Relaxed structures from a DFT study of S substituting for W at the coincidence interface of tetragonal WSi2(110) with Ti-terminated TiN(111)

They can include metastable forms and reference structures, such as a clean host or a free molecule. Learned potentials proposed many of the starting structures, and made any amorphous part.

A periodic cell (N27SSi48Ti36W23), relaxed in r2SCAN with the first 30 atoms held:
135
Lattice="9.0291 0 0 4.4596 7.8509 0 1.1133 0.648 23.2139" pbc="T T T"
N 1.393 0.815 18.825
N 4.409 0.815 18.827
N 7.416 0.819 18.832
N 2.883 3.438 18.827
N 5.902 3.44 18.822
N 8.902 3.415 18.766
N 4.371 6.05 18.832
N 7.362 6.061 18.766
N 10.405 6.061 18.758
Ti 8.887 5.177 19.726
Ti 10.403 2.574 19.937
Ti 7.372 7.781 19.937
Ti 4.415 2.574 20.029
Ti 7.415 2.587 19.98
Ti 5.908 5.177 19.98
Ti 11.872 5.18 19.973
Ti 10.364 7.771 19.973
Ti 13.375 7.789 20.056
Si 8.938 2.495 22.19
Si 11.162 3.832 22.215
Si 6.611 3.853 22.22
Si 6.58 6.546 22.19
Si 11.195 6.52 22.194
Si 8.841 7.819 22.215
W 6.651 1.257 22.339
W 4.374 5.169 22.339
W 8.888 5.178 22.281
W 2.152 1.257 22.361
Si 4.374 2.55 22.499
Si 13.404 7.806 22.52
Si 6.667 1.255 1.332
W 8.914 2.565 1.347
Si 6.66 3.875 1.289
Si 11.164 3.872 1.333
Si 4.385 5.175 1.332
Si 8.892 5.174 1.285
W 6.634 6.482 1.346
Si 8.882 7.792 1.333
Si 2.137 1.242 1.389
W 4.416 2.57 1.372
W 11.133 6.478 1.377
Si 13.414 7.806 1.398
W 1.031 0.592 3.635
W 5.545 0.59 3.625
Si 3.294 1.91 3.618
Si 7.802 1.912 3.613
Si 5.524 3.207 3.61
Si 10.026 3.21 3.61
W 3.257 4.52 3.628
W 7.774 4.519 3.618
Si 5.519 5.828 3.611
Si 10.021 5.825 3.623
Si 7.747 7.121 3.607
Si 12.258 7.128 3.626
Si 2.148 1.239 5.875
Si 6.661 1.242 5.887
W 4.411 2.542 5.88
W 8.92 2.544 5.892
Si 6.666 3.87 5.851
Si 11.178 3.857 5.91
Si 4.371 5.159 5.897
Si 8.877 5.153 5.893
W 6.622 6.478 5.896
W 11.139 6.484 5.898
Si 8.883 7.788 5.889
Si 13.412 7.796 5.892
Si 3.294 1.855 8.097
Si 5.567 3.146 8.084
W 7.748 4.49 8.14
Si 10.039 5.813 8.113
Si 12.261 7.098 8.112
W 1.079 0.611 8.174
W 5.544 0.576 8.179
Si 7.787 1.895 8.183
Si 10.05 3.198 8.212
W 3.255 4.481 8.152
Si 5.512 5.824 8.181
Si 7.758 7.127 8.192
S 4.487 3.348 10.135
Si 8.896 5.256 10.203
Si 13.306 7.817 10.176
W 11.158 6.454 10.347
W 8.861 2.578 10.396
W 6.633 6.492 10.394
Si 6.701 1.139 10.609
Si 8.938 7.8 10.563
Si 6.805 4.021 10.733
Si 10.941 4.005 10.704
Si 1.869 1.115 10.761
Si 4.387 5.471 10.813
Ti 4.392 2.581 12.668
Ti 8.874 5.159 12.705
Ti 13.425 7.829 12.675
Ti 7.373 2.567 12.798
Ti 10.435 2.576 12.815
Ti 7.399 7.836 12.785
Ti 10.372 7.824 12.821
Ti 5.895 5.201 12.884
Ti 11.907 5.186 12.865
N 2.93 1.718 13.93
N 5.875 1.714 13.924
N 8.918 1.69 13.933
N 4.389 4.294 13.947
N 8.886 6.933 13.918
N 11.903 6.947 13.938
N 5.875 6.958 13.948
N 7.403 4.302 13.957
N 10.399 4.313 13.954
Ti 1.401 0.819 15.13
Ti 4.41 0.84 15.132
Ti 7.422 0.818 15.132
Ti 2.904 3.436 15.135
Ti 5.88 3.428 15.13
Ti 8.903 3.453 15.109
Ti 7.406 6.062 15.109
Ti 10.373 6.053 15.111
Ti 4.363 6.076 15.151
N 8.891 5.182 16.343
N 4.4 2.567 16.397
N 7.404 2.554 16.369
N 10.42 2.554 16.37
N 5.873 5.191 16.369
N 11.915 5.192 16.371
N 7.36 7.812 16.367
N 10.391 7.811 16.366
N 13.389 7.805 16.37
Ti 2.908 1.698 17.643
Ti 8.919 1.692 17.611
Ti 7.373 4.297 17.575
Ti 10.425 4.303 17.572
Ti 5.874 6.929 17.613
Ti 8.884 6.949 17.569
Ti 11.887 6.926 17.618
Ti 5.902 1.694 17.657
Ti 4.384 4.304 17.659

A periodic cell (N27SSi48Ti36W23), relaxed in r2SCAN with the first 30 atoms held:
135
Lattice="9.0291 0 0 4.4596 7.8509 0 1.1133 0.648 23.2139" pbc="T T T"
N 1.393 0.815 18.825
N 4.409 0.815 18.827
N 7.416 0.819 18.832
N 2.883 3.438 18.827
N 5.902 3.44 18.822
N 8.902 3.415 18.766
N 4.371 6.05 18.832
N 7.362 6.061 18.766
N 10.405 6.061 18.758
Ti 8.887 5.177 19.726
Ti 10.403 2.574 19.937
Ti 7.372 7.781 19.937
Ti 4.415 2.574 20.029
Ti 7.415 2.587 19.98
Ti 5.908 5.177 19.98
Ti 11.872 5.18 19.973
Ti 10.364 7.771 19.973
Ti 13.375 7.789 20.056
Si 8.938 2.495 22.19
Si 11.162 3.832 22.215
Si 6.611 3.853 22.22
Si 6.58 6.546 22.19
Si 11.195 6.52 22.194
Si 8.841 7.819 22.215
W 6.651 1.257 22.339
W 4.374 5.169 22.339
W 8.888 5.178 22.281
W 2.152 1.257 22.361
Si 4.374 2.55 22.499
Si 13.404 7.806 22.52
Si 6.657 1.24 1.336
W 8.904 2.549 1.341
Si 6.651 3.858 1.29
Si 11.155 3.856 1.334
Si 4.376 5.158 1.332
Si 8.882 5.157 1.289
W 6.623 6.466 1.341
Si 8.872 7.777 1.329
Si 2.129 1.228 1.39
W 4.407 2.554 1.373
W 11.123 6.463 1.37
Si 13.405 7.792 1.399
W 1.01 0.568 3.628
W 5.528 0.561 3.623
Si 3.276 1.88 3.625
Si 7.783 1.883 3.613
Si 5.504 3.177 3.627
Si 10.009 3.177 3.613
W 3.242 4.489 3.626
W 7.757 4.482 3.614
Si 5.502 5.795 3.599
Si 10.004 5.796 3.613
Si 7.728 7.092 3.608
Si 12.242 7.097 3.622
Si 2.129 1.196 5.877
Si 6.625 1.194 5.893
W 4.374 2.503 5.892
W 8.893 2.504 5.912
Si 6.622 3.819 5.874
Si 11.16 3.819 5.893
Si 4.359 5.116 5.92
Si 8.857 5.117 5.864
W 6.601 6.433 5.863
W 11.121 6.431 5.877
Si 8.857 7.747 5.892
Si 13.38 7.74 5.881
W 1.007 0.534 8.147
W 7.73 4.427 8.117
Si 10.005 5.774 8.099
Si 7.678 7.035 8.088
Si 12.223 7.066 8.114
W 5.473 0.498 8.187
Si 3.239 1.821 8.2
Si 7.744 1.829 8.193
Si 5.48 3.122 8.188
Si 10.023 3.152 8.173
W 3.258 4.453 8.193
Si 5.528 5.776 8.249
Si 9.027 4.996 10.18
Si 13.423 7.633 10.23
W 4.319 2.413 10.406
W 8.87 2.546 10.387
W 11.119 6.397 10.351
Si 1.952 1.183 10.544
Si 6.545 3.733 10.463
Si 4.327 5.13 10.55
Si 6.795 1.122 10.591
Si 11.187 3.822 10.558
Si 9.093 7.81 10.59
S 7.381 6.286 11.068
Ti 5.91 5.2 12.686
Ti 13.374 7.895 12.689
Ti 7.412 2.597 12.77
Ti 10.46 2.589 12.787
Ti 8.928 5.218 12.751
Ti 11.933 5.198 12.803
Ti 7.45 7.899 12.776
Ti 10.415 7.851 12.837
Ti 4.434 2.619 12.98
N 8.936 1.741 13.925
N 7.408 4.342 13.908
N 10.432 4.327 13.92
N 11.921 6.945 13.925
N 5.885 6.977 13.864
N 8.915 6.959 13.941
N 2.912 1.738 13.972
N 5.943 1.725 13.967
N 4.417 4.37 13.952
Ti 7.435 0.842 15.136
Ti 1.425 0.851 15.128
Ti 8.924 3.471 15.091
Ti 4.391 6.078 15.116
Ti 7.396 6.089 15.074
Ti 10.406 6.067 15.107
Ti 4.42 0.832 15.167
Ti 2.89 3.469 15.164
Ti 5.927 3.483 15.155
N 8.897 5.197 16.334
N 4.416 2.586 16.409
N 7.422 2.568 16.369
N 10.421 2.567 16.367
N 5.888 5.215 16.361
N 11.93 5.215 16.371
N 7.363 7.816 16.369
N 10.407 7.818 16.375
N 13.404 7.813 16.367
Ti 2.91 1.703 17.645
Ti 8.925 1.702 17.607
Ti 7.378 4.307 17.571
Ti 10.427 4.309 17.574
Ti 5.879 6.933 17.606
Ti 11.892 6.93 17.617
Ti 8.888 6.951 17.573
Ti 5.906 1.7 17.665
Ti 4.385 4.312 17.655

A periodic cell (N27SSi48Ti36W23), relaxed in r2SCAN with the first 30 atoms held:
135
Lattice="9.0291 0 0 4.4596 7.8509 0 1.1133 0.648 23.2139" pbc="T T T"
N 1.393 0.815 18.825
N 4.409 0.815 18.827
N 7.416 0.819 18.832
N 2.883 3.438 18.827
N 5.902 3.44 18.822
N 8.902 3.415 18.766
N 4.371 6.05 18.832
N 7.362 6.061 18.766
N 10.405 6.061 18.758
Ti 8.887 5.177 19.726
Ti 10.403 2.574 19.937
Ti 7.372 7.781 19.937
Ti 4.415 2.574 20.029
Ti 7.415 2.587 19.98
Ti 5.908 5.177 19.98
Ti 11.872 5.18 19.973
Ti 10.364 7.771 19.973
Ti 13.375 7.789 20.056
Si 8.938 2.495 22.19
Si 11.162 3.832 22.215
Si 6.611 3.853 22.22
Si 6.58 6.546 22.19
Si 11.195 6.52 22.194
Si 8.841 7.819 22.215
W 6.651 1.257 22.339
W 4.374 5.169 22.339
W 8.888 5.178 22.281
W 2.152 1.257 22.361
Si 4.374 2.55 22.499
Si 13.404 7.806 22.52
Si 6.655 1.283 1.332
W 8.903 2.591 1.34
Si 6.647 3.902 1.294
Si 11.152 3.898 1.333
Si 4.375 5.202 1.333
Si 8.88 5.201 1.287
W 6.623 6.51 1.34
Si 8.87 7.821 1.335
Si 2.126 1.271 1.393
W 4.405 2.597 1.369
W 11.121 6.505 1.373
Si 13.402 7.834 1.398
W 1.006 0.645 3.633
W 5.518 0.651 3.617
Si 3.269 1.963 3.632
Si 7.775 1.964 3.61
Si 5.5 3.26 3.626
Si 10.002 3.26 3.603
W 3.239 4.567 3.619
W 7.75 4.57 3.612
Si 5.499 5.881 3.611
Si 10 5.881 3.624
Si 7.725 7.177 3.606
Si 12.237 7.183 3.619
Si 2.113 1.313 5.886
Si 6.624 1.31 5.891
W 4.371 2.622 5.91
W 8.879 2.624 5.878
Si 6.626 3.942 5.874
Si 11.136 3.941 5.877
Si 4.34 5.246 5.882
Si 8.857 5.241 5.879
W 6.603 6.554 5.883
W 11.105 6.559 5.86
Si 8.854 7.869 5.887
Si 13.36 7.862 5.916
W 0.987 0.685 8.144
Si 9.982 3.299 8.137
W 3.21 4.613 8.12
W 7.746 4.617 8.147
Si 5.47 5.928 8.149
Si 10.022 5.952 8.1
W 5.488 0.705 8.194
Si 3.21 2.002 8.2
Si 7.745 1.986 8.157
Si 5.473 3.321 8.193
Si 7.726 7.23 8.179
Si 12.154 7.178 8.24
Si 13.285 7.877 10.233
W 8.852 2.648 10.375
W 4.261 2.794 10.399
Si 11.087 3.858 10.388
Si 8.621 5.145 10.357
W 6.61 6.583 10.37
Si 6.575 1.281 10.542
Si 6.53 3.904 10.509
Si 4.337 5.405 10.476
Si 1.998 1.269 10.57
Si 8.807 8.116 10.554
S 10.521 6.056 11.115
Ti 13.484 7.798 12.702
Ti 7.401 2.548 12.77
Ti 10.456 2.546 12.78
Ti 5.869 5.145 12.757
Ti 8.916 5.145 12.814
Ti 11.936 5.088 12.766
Ti 7.368 7.804 12.783
Ti 10.383 7.755 12.786
Ti 4.436 2.494 12.946
N 8.928 1.679 13.916
N 4.409 4.275 13.946
N 7.382 4.279 13.918
N 10.423 4.272 13.941
N 5.895 6.894 13.923
N 8.88 6.907 13.935
N 11.941 6.9 13.876
N 5.948 1.646 13.955
N 2.904 1.661 13.965
Ti 1.404 0.802 15.126
Ti 7.43 0.794 15.114
Ti 2.886 3.419 15.147
Ti 8.911 3.415 15.097
Ti 4.378 6.023 15.122
Ti 7.391 6.027 15.095
Ti 10.419 6.028 15.104
Ti 4.429 0.78 15.161
Ti 5.921 3.417 15.163
N 8.898 5.166 16.338
N 4.406 2.546 16.404
N 7.421 2.53 16.368
N 10.419 2.537 16.371
N 5.878 5.176 16.366
N 11.924 5.176 16.371
N 7.362 7.788 16.371
N 10.407 7.783 16.367
N 13.395 7.779 16.368
Ti 8.922 1.687 17.61
Ti 7.377 4.29 17.574
Ti 10.425 4.296 17.575
Ti 5.876 6.918 17.608
Ti 8.888 6.937 17.575
Ti 11.888 6.915 17.614
Ti 2.91 1.691 17.651
Ti 5.908 1.685 17.655
Ti 4.385 4.297 17.653

A periodic cell (N27SSi48Ti36W23), relaxed in r2SCAN with the first 30 atoms held:
135
Lattice="9.0291 0 0 4.4596 7.8509 0 1.1133 0.648 23.2139" pbc="T T T"
N 1.393 0.815 18.825
N 4.409 0.815 18.827
N 7.416 0.819 18.832
N 2.883 3.438 18.827
N 5.902 3.44 18.822
N 8.902 3.415 18.766
N 4.371 6.05 18.832
N 7.362 6.061 18.766
N 10.405 6.061 18.758
Ti 8.887 5.177 19.726
Ti 10.403 2.574 19.937
Ti 7.372 7.781 19.937
Ti 4.415 2.574 20.029
Ti 7.415 2.587 19.98
Ti 5.908 5.177 19.98
Ti 11.872 5.18 19.973
Ti 10.364 7.771 19.973
Ti 13.375 7.789 20.056
Si 8.938 2.495 22.19
Si 11.162 3.832 22.215
Si 6.611 3.853 22.22
Si 6.58 6.546 22.19
Si 11.195 6.52 22.194
Si 8.841 7.819 22.215
W 6.651 1.257 22.339
W 4.374 5.169 22.339
W 8.888 5.178 22.281
W 2.152 1.257 22.361
Si 4.374 2.55 22.499
Si 13.404 7.806 22.52
Si 6.654 1.254 1.339
W 8.9 2.563 1.343
Si 6.646 3.873 1.293
Si 11.15 3.869 1.336
Si 4.372 5.173 1.339
Si 8.877 5.171 1.294
W 6.62 6.479 1.343
Si 8.868 7.791 1.336
Si 2.126 1.242 1.394
W 4.403 2.567 1.373
W 11.119 6.476 1.371
Si 13.4 7.804 1.402
W 1.005 0.589 3.631
W 5.522 0.584 3.622
Si 3.269 1.907 3.64
Si 7.774 1.909 3.621
Si 5.501 3.206 3.618
Si 10 3.205 3.611
W 3.231 4.52 3.622
W 7.745 4.512 3.623
Si 5.495 5.823 3.621
Si 9.992 5.82 3.623
Si 7.722 7.119 3.611
Si 12.232 7.124 3.63
Si 2.114 1.235 5.883
Si 6.612 1.245 5.901
W 4.361 2.543 5.87
W 8.88 2.541 5.893
Si 6.605 3.849 5.91
Si 11.134 3.853 5.895
Si 4.343 5.141 5.902
Si 8.834 5.146 5.892
W 6.591 6.473 5.893
W 11.1 6.465 5.889
Si 8.845 7.786 5.895
Si 13.373 7.789 5.893
Si 3.278 1.914 8.086
Si 9.967 5.807 8.126
Si 12.192 7.102 8.081
W 1.003 0.589 8.168
W 5.493 0.581 8.165
Si 7.726 1.898 8.166
Si 10.015 3.174 8.202
W 3.214 4.496 8.17
W 7.692 4.481 8.154
Si 5.462 5.787 8.165
Si 7.702 7.147 8.202
Si 5.417 3.157 8.449
Si 8.824 5.138 10.235
Si 13.19 7.678 10.162
W 8.837 2.555 10.384
W 6.581 6.425 10.383
W 11.067 6.45 10.364
Si 11.007 3.954 10.527
Si 8.866 7.621 10.523
Si 6.633 1.188 10.568
Si 6.573 3.829 10.591
Si 4.301 5.181 10.567
Si 1.624 0.95 10.724
S 3.491 2.013 10.924
Ti 8.9 5.187 12.709
Ti 13.445 7.832 12.671
Ti 7.413 2.563 12.781
Ti 10.495 2.589 12.774
Ti 5.885 5.188 12.781
Ti 11.917 5.196 12.811
Ti 10.399 7.804 12.812
Ti 7.431 7.856 12.773
Ti 4.522 2.639 12.851
N 8.951 1.704 13.917
N 7.415 4.321 13.911
N 10.425 4.324 13.921
N 8.904 6.938 13.921
N 11.922 6.945 13.915
N 5.898 6.95 13.917
N 2.945 1.72 13.954
N 5.937 1.704 13.968
N 4.409 4.33 13.968
Ti 1.423 0.834 15.13
Ti 4.429 0.834 15.136
Ti 7.435 0.821 15.129
Ti 2.908 3.447 15.137
Ti 8.932 3.458 15.081
Ti 4.379 6.068 15.129
Ti 7.413 6.067 15.081
Ti 10.4 6.059 15.105
Ti 5.939 3.462 15.165
N 8.899 5.185 16.333
N 4.416 2.575 16.399
N 7.426 2.557 16.366
N 10.428 2.558 16.362
N 5.885 5.201 16.366
N 11.926 5.201 16.368
N 7.37 7.812 16.362
N 10.408 7.809 16.368
N 13.405 7.807 16.364
Ti 2.912 1.699 17.647
Ti 8.923 1.699 17.605
Ti 7.38 4.3 17.576
Ti 10.43 4.303 17.571
Ti 5.88 6.926 17.605
Ti 11.893 6.927 17.621
Ti 8.889 6.951 17.572
Ti 5.906 1.693 17.658
Ti 4.386 4.307 17.658

A periodic cell (N27SSi48Ti36W23), relaxed in r2SCAN with the first 30 atoms held:
135
Lattice="9.0291 0 0 4.4596 7.8509 0 1.1133 0.648 23.2139" pbc="T T T"
N 1.393 0.815 18.825
N 4.409 0.815 18.827
N 7.416 0.819 18.832
N 2.883 3.438 18.827
N 5.902 3.44 18.822
N 8.902 3.415 18.766
N 4.371 6.05 18.832
N 7.362 6.061 18.766
N 10.405 6.061 18.758
Ti 8.887 5.177 19.726
Ti 10.403 2.574 19.937
Ti 7.372 7.781 19.937
Ti 4.415 2.574 20.029
Ti 7.415 2.587 19.98
Ti 5.908 5.177 19.98
Ti 11.872 5.18 19.973
Ti 10.364 7.771 19.973
Ti 13.375 7.789 20.056
Si 8.938 2.495 22.19
Si 11.162 3.832 22.215
Si 6.611 3.853 22.22
Si 6.58 6.546 22.19
Si 11.195 6.52 22.194
Si 8.841 7.819 22.215
W 6.651 1.257 22.339
W 4.374 5.169 22.339
W 8.888 5.178 22.281
W 2.152 1.257 22.361
Si 4.374 2.55 22.499
Si 13.404 7.806 22.52
Si 6.675 1.274 1.333
W 8.924 2.582 1.343
Si 6.667 3.893 1.294
Si 11.171 3.89 1.337
Si 4.394 5.194 1.334
Si 8.9 5.192 1.289
W 6.643 6.502 1.343
Si 8.89 7.811 1.338
Si 2.146 1.262 1.392
W 4.425 2.589 1.369
W 11.141 6.496 1.375
Si 13.423 7.825 1.401
W 1.049 0.63 3.638
W 5.562 0.624 3.619
Si 3.307 1.944 3.62
Si 7.816 1.949 3.611
Si 5.537 3.243 3.63
Si 10.043 3.244 3.614
W 3.272 4.558 3.624
W 7.79 4.554 3.612
Si 5.538 5.863 3.611
Si 10.037 5.863 3.625
Si 7.764 7.16 3.617
Si 12.277 7.166 3.625
Si 2.189 1.302 5.909
Si 6.682 1.295 5.889
W 4.434 2.598 5.871
W 8.938 2.6 5.888
Si 6.678 3.914 5.873
Si 11.205 3.905 5.903
Si 4.405 5.211 5.889
Si 8.901 5.207 5.879
W 6.656 6.529 5.893
W 11.169 6.538 5.889
Si 13.44 7.848 5.895
Si 8.907 7.855 5.899
Si 5.508 3.24 8.092
W 3.275 4.567 8.129
Si 10.075 5.893 8.089
Si 12.304 7.181 8.114
W 1.101 0.677 8.155
W 5.574 0.66 8.193
Si 7.795 1.978 8.189
Si 10.075 3.259 8.164
W 7.779 4.563 8.157
Si 5.538 5.851 8.207
Si 7.79 7.213 8.158
Si 3.362 2.002 8.383
Si 9.048 5.346 10.183
Si 13.424 7.921 10.199
W 8.938 2.62 10.381
W 11.219 6.502 10.357
W 6.698 6.591 10.374
Si 11.143 3.941 10.548
Si 6.793 1.161 10.592
Si 2.145 1.295 10.607
Si 4.428 5.548 10.626
Si 8.974 7.893 10.552
Si 7.086 4.176 10.656
S 5.061 3.424 10.906
Ti 8.82 5.124 12.68
Ti 13.394 7.765 12.673
Ti 7.386 2.544 12.804
Ti 10.413 2.566 12.783
Ti 5.866 5.128 12.802
Ti 11.881 5.174 12.834
Ti 7.373 7.799 12.784
Ti 10.381 7.793 12.81
Ti 4.355 2.457 12.857
N 8.896 1.666 13.909
N 4.357 4.269 13.931
N 10.383 4.297 13.918
N 5.852 6.911 13.916
N 8.871 6.898 13.9
N 11.894 6.916 13.935
N 2.861 1.671 13.972
N 5.888 1.67 13.961
N 7.374 4.28 13.959
Ti 1.379 0.808 15.117
Ti 7.403 0.797 15.135
Ti 2.872 3.412 15.146
Ti 5.873 3.418 15.137
Ti 8.896 3.438 15.096
Ti 4.357 6.035 15.142
Ti 7.376 6.031 15.084
Ti 10.364 6.032 15.092
Ti 4.391 0.796 15.153
N 8.88 5.171 16.339
N 7.398 2.541 16.369
N 10.399 2.539 16.369
N 4.389 2.552 16.401
N 5.863 5.175 16.367
N 11.904 5.179 16.366
N 7.343 7.789 16.364
N 10.384 7.79 16.37
N 13.38 7.785 16.369
Ti 2.9 1.69 17.644
Ti 8.914 1.687 17.612
Ti 7.369 4.292 17.571
Ti 10.421 4.297 17.568
Ti 5.87 6.923 17.608
Ti 8.88 6.937 17.572
Ti 11.881 6.917 17.616
Ti 5.896 1.688 17.66
Ti 4.379 4.298 17.663

A periodic cell (N27SSi48Ti36W23), relaxed in r2SCAN with the first 30 atoms held:
135
Lattice="9.0291 0 0 4.4596 7.8509 0 1.1133 0.648 23.2139" pbc="T T T"
N 1.393 0.815 18.825
N 4.409 0.815 18.827
N 7.416 0.819 18.832
N 2.883 3.438 18.827
N 5.902 3.44 18.822
N 8.902 3.415 18.766
N 4.371 6.05 18.832
N 7.362 6.061 18.766
N 10.405 6.061 18.758
Ti 8.887 5.177 19.726
Ti 10.403 2.574 19.937
Ti 7.372 7.781 19.937
Ti 4.415 2.574 20.029
Ti 7.415 2.587 19.98
Ti 5.908 5.177 19.98
Ti 11.872 5.18 19.973
Ti 10.364 7.771 19.973
Ti 13.375 7.789 20.056
Si 8.938 2.495 22.19
Si 11.162 3.832 22.215
Si 6.611 3.853 22.22
Si 6.58 6.546 22.19
Si 11.195 6.52 22.194
Si 8.841 7.819 22.215
W 6.651 1.257 22.339
W 4.374 5.169 22.339
W 8.888 5.178 22.281
W 2.152 1.257 22.361
Si 4.374 2.55 22.499
Si 13.404 7.806 22.52
Si 6.671 1.259 1.331
W 8.918 2.567 1.344
Si 6.664 3.879 1.29
Si 11.168 3.876 1.332
Si 4.39 5.179 1.33
Si 8.896 5.178 1.286
W 6.638 6.486 1.345
Si 8.886 7.796 1.332
Si 2.141 1.246 1.388
W 4.42 2.574 1.37
W 11.137 6.481 1.376
Si 13.418 7.809 1.395
W 1.038 0.601 3.633
W 5.553 0.6 3.62
Si 3.302 1.917 3.613
Si 7.809 1.919 3.608
Si 5.531 3.215 3.613
Si 10.034 3.218 3.607
W 3.267 4.527 3.624
W 7.782 4.524 3.616
Si 5.529 5.835 3.61
Si 10.028 5.834 3.622
Si 7.755 7.128 3.61
Si 12.267 7.135 3.624
Si 2.154 1.247 5.86
Si 6.675 1.251 5.883
W 4.42 2.546 5.88
W 8.932 2.565 5.892
Si 6.672 3.875 5.863
Si 11.188 3.876 5.893
Si 4.388 5.167 5.899
Si 8.886 5.165 5.883
W 6.644 6.481 5.891
W 11.146 6.5 5.888
Si 8.894 7.799 5.888
Si 13.426 7.804 5.898
W 1.08 0.608 8.147
Si 3.318 1.84 8.103
Si 5.568 3.179 8.086
W 3.286 4.524 8.11
Si 10.056 5.82 8.111
Si 12.277 7.108 8.098
W 5.57 0.583 8.177
Si 7.809 1.9 8.186
Si 10.057 3.213 8.178
W 7.742 4.484 8.173
Si 5.515 5.814 8.206
Si 7.772 7.139 8.186
S 3.775 2.928 10.075
Si 8.93 5.255 10.201
Si 13.309 7.843 10.168
W 11.161 6.453 10.342
W 8.926 2.58 10.394
W 6.653 6.514 10.398
Si 6.673 1.189 10.576
Si 8.966 7.75 10.578
Si 6.886 4.021 10.739
Si 1.88 1.128 10.789
Si 10.981 3.985 10.772
Si 4.377 5.511 10.79
Ti 4.374 2.585 12.676
Ti 8.843 5.144 12.704
Ti 13.413 7.797 12.676
Ti 7.372 2.554 12.791
Ti 5.867 5.171 12.828
Ti 7.389 7.836 12.797
Ti 10.374 7.822 12.822
Ti 10.406 2.565 12.872
Ti 11.909 5.183 12.868
N 5.867 1.712 13.918
N 8.901 1.679 13.945
N 5.868 6.937 13.938
N 8.881 6.925 13.916
N 11.896 6.94 13.94
N 2.922 1.713 13.952
N 4.381 4.286 13.95
N 7.382 4.296 13.958
N 10.388 4.317 13.962
Ti 1.391 0.815 15.13
Ti 4.404 0.836 15.134
Ti 7.419 0.816 15.135
Ti 2.893 3.431 15.148
Ti 5.875 3.423 15.123
Ti 8.892 3.452 15.121
Ti 10.366 6.05 15.115
Ti 4.359 6.068 15.148
Ti 7.396 6.058 15.099
N 8.883 5.182 16.343
N 10.412 2.549 16.374
N 4.397 2.565 16.398
N 7.397 2.55 16.371
N 5.869 5.186 16.366
N 11.913 5.191 16.373
N 7.356 7.806 16.366
N 10.385 7.808 16.367
N 13.385 7.8 16.371
Ti 2.905 1.695 17.643
Ti 8.917 1.69 17.613
Ti 7.37 4.297 17.572
Ti 10.424 4.303 17.574
Ti 5.872 6.926 17.613
Ti 8.882 6.947 17.573
Ti 11.884 6.925 17.617
Ti 5.899 1.693 17.656
Ti 4.382 4.303 17.66

A slab (N27SSi48Ti36W23, net moment 5.1 μB), relaxed in r2SCAN with the first 30 atoms held:
135
Lattice="9.0291 0 0 4.4596 7.8509 0 0 0 33.88" pbc="T T F"
N 1.391 0.818 12.52
N 4.408 0.818 12.522
N 7.414 0.821 12.527
N 2.881 3.44 12.522
N 5.901 3.442 12.517
N 8.901 3.417 12.461
N 4.369 6.053 12.527
N 7.361 6.063 12.461
N 10.404 6.063 12.454
Ti 8.886 5.18 13.422
Ti 10.402 2.576 13.632
Ti 7.371 7.783 13.632
Ti 4.413 2.576 13.725
Ti 7.414 2.59 13.675
Ti 5.907 5.179 13.675
Ti 11.871 5.183 13.668
Ti 10.363 7.774 13.668
Ti 13.374 7.792 13.751
Si 8.937 2.497 15.885
Si 11.16 3.834 15.91
Si 6.61 3.855 15.916
Si 6.579 6.549 15.885
Si 11.193 6.523 15.89
Si 8.839 7.822 15.91
W 6.65 1.259 16.034
W 4.373 5.172 16.034
W 8.887 5.18 15.976
W 2.151 1.26 16.056
Si 4.372 2.553 16.194
Si 13.402 7.808 16.215
S 2.897 1.694 4.754
Ti 4.376 2.555 6.477
Ti 7.405 2.568 6.506
Ti 10.444 2.554 6.476
Ti 5.883 5.182 6.506
Ti 8.896 5.185 6.508
Ti 11.907 5.199 6.508
Ti 7.372 7.832 6.476
Ti 10.395 7.797 6.508
Ti 13.377 7.794 6.506
N 5.91 1.69 7.606
N 8.915 1.687 7.602
N 4.381 4.316 7.606
N 7.393 4.311 7.61
N 10.409 4.316 7.6
N 5.863 6.931 7.602
N 8.887 6.931 7.6
N 11.894 6.931 7.61
N 2.899 1.695 7.68
Ti 1.385 0.814 8.823
Ti 4.421 0.814 8.824
Ti 7.418 0.822 8.823
Ti 5.887 3.434 8.813
Ti 8.911 3.431 8.797
Ti 2.885 3.454 8.824
Ti 4.372 6.056 8.823
Ti 7.378 6.065 8.797
Ti 10.394 6.057 8.801
N 8.891 5.183 10.042
N 4.399 2.568 10.083
N 7.403 2.556 10.062
N 10.415 2.556 10.063
N 5.872 5.186 10.062
N 11.913 5.187 10.068
N 7.359 7.805 10.063
N 10.387 7.809 10.068
N 13.387 7.799 10.074
Ti 2.905 1.699 11.33
Ti 8.917 1.698 11.314
Ti 7.373 4.299 11.265
Ti 10.419 4.304 11.271
Ti 5.874 6.927 11.315
Ti 8.882 6.945 11.271
Ti 11.879 6.922 11.311
Ti 5.9 1.696 11.35
Ti 4.382 4.304 11.351
Si 5.533 0.597 18.247
Si 7.779 1.911 18.246
Si 3.245 4.527 18.247
Si 7.77 4.53 18.205
Si 5.498 5.831 18.246
Si 10.004 5.83 18.205
Si 1.036 0.61 18.315
Si 3.251 1.899 18.304
W 5.529 3.225 18.28
W 10.026 3.219 18.251
W 7.745 7.138 18.25
W 12.243 7.133 18.28
W 6.659 1.247 20.527
W 2.143 1.254 20.547
Si 4.403 2.569 20.548
Si 8.909 2.573 20.523
Si 6.636 3.869 20.543
Si 11.14 3.869 20.521
W 4.367 5.184 20.527
W 8.885 5.178 20.528
Si 6.632 6.486 20.523
Si 11.133 6.486 20.544
Si 8.861 7.785 20.521
Si 13.37 7.789 20.547
Si 1.025 0.603 22.808
Si 5.533 0.608 22.797
Si 3.272 1.911 22.834
Si 7.77 1.911 22.797
W 5.515 3.216 22.778
W 10.028 3.214 22.794
Si 3.255 4.52 22.797
Si 7.759 4.522 22.824
Si 5.494 5.822 22.797
Si 9.996 5.824 22.799
W 7.742 7.141 22.794
W 12.255 7.139 22.816
W 6.649 1.262 25.047
W 4.376 5.167 25.047
W 2.162 1.264 25.067
Si 8.912 2.564 25.073
Si 11.143 3.866 25.074
W 8.864 5.165 25.065
Si 6.626 6.492 25.073
Si 11.136 6.487 25.096
Si 8.86 7.788 25.073
Si 13.377 7.792 25.097
Si 4.436 2.588 25.158
Si 6.592 3.843 25.156
W 10.027 3.215 27.214
W 7.743 7.14 27.214
W 12.257 7.14 27.219
Si 5.574 0.575 27.306
Si 7.777 1.858 27.305
Si 3.248 4.572 27.306
Si 5.452 5.854 27.305
Si 1.062 0.624 27.401
Si 3.231 1.886 27.363
Si 7.795 4.543 27.363
Si 9.963 5.805 27.401
